Relaxed crystal structures

Er3Au3Sb4 (I-43d), relaxed in r2SCAN:
{"group": "I-43d", "cell": {"a": 9.829}, "sites": [["Er", "12a", 0.375, 0, 0.25], ["Au", "12b", 0.875, 0, 0.25], ["Sb", "16c", 0.0882, 0.0882, 0.0882]]}

Sr3Mg3Sb4 (I-43d), relaxed in r2SCAN:
{"group": "I-43d", "cell": {"a": 10.684}, "sites": [["Sr", "12a", 0.375, 0, 0.25], ["Mg", "12b", 0.875, 0, 0.25], ["Sb", "16c", 0.0635, 0.0635, 0.0635]]}

K3Y3Sb4 (I-43d), relaxed in r2SCAN:
{"group": "I-43d", "cell": {"a": 11.405}, "sites": [["K", "12a", 0.375, 0, 0.25], ["Y", "12b", 0.875, 0, 0.25], ["Sb", "16c", 0.0461, 0.0461, 0.0461]]}

Na3Al3Sb4 (I-43d), relaxed in r2SCAN:
{"group": "I-43d", "cell": {"a": 10.063}, "sites": [["Na", "12a", 0.375, 0, 0.25], ["Al", "12b", 0.875, 0, 0.25], ["Sb", "16c", 0.0706, 0.0706, 0.0706]]}

Ac3Au3Sb4 (I-43d), relaxed in r2SCAN:
{"group": "I-43d", "cell": {"a": 10.453}, "sites": [["Ac", "12a", 0.375, 0, 0.25], ["Au", "12b", 0.875, 0, 0.25], ["Sb", "16c", 0.0822, 0.0822, 0.0822]]}

La4Sb3H3 (I-43d), relaxed in r2SCAN:
{"group": "I-43d", "cell": {"a": 9.757}, "sites": [["Sb", "12a", 0.375, 0, 0.25], ["H", "12b", 0.875, 0, 0.25], ["La", "16c", 0.0638, 0.0638, 0.0638]]}
